Relaxed structures from a DFT study of gaseous OsH4; name: osmium tetrahydride

They can include metastable forms and fragments. An ion may have rearranged or come apart. Learned potentials proposed many of the starting structures.

The neutral form of OsH4 (4 H and 1 Os atoms, singlet), relaxed in ωB97X-D3(BJ):
5
pbc="F F F"
Os 0 0 -0.001
H -0.13 1.25 -0.97
H -0.824 0.274 1.328
H 1.528 -0.232 0.364
H -0.575 -1.292 -0.721

The cation of OsH4 (4 H and 1 Os atoms, charge +1, doublet), relaxed in ωB97X-D3(BJ):
5
pbc="F F F"
Os -0.52 -0.585 0.225
H 0.647 0.104 1
H -0.544 0.952 0.503
H 0.805 -0.654 -0.599
H -0.389 0.183 -1.129

The anion of OsH4 (4 H and 1 Os atoms, charge -1, doublet), relaxed in ωB97X-D3(BJ):
5
pbc="F F F"
Os 0.033 0.038 -0.085
H -0.372 1.526 -0.793
H -0.864 0.556 1.153
H 1.492 -0.624 0.311
H -0.289 -1.496 -0.586
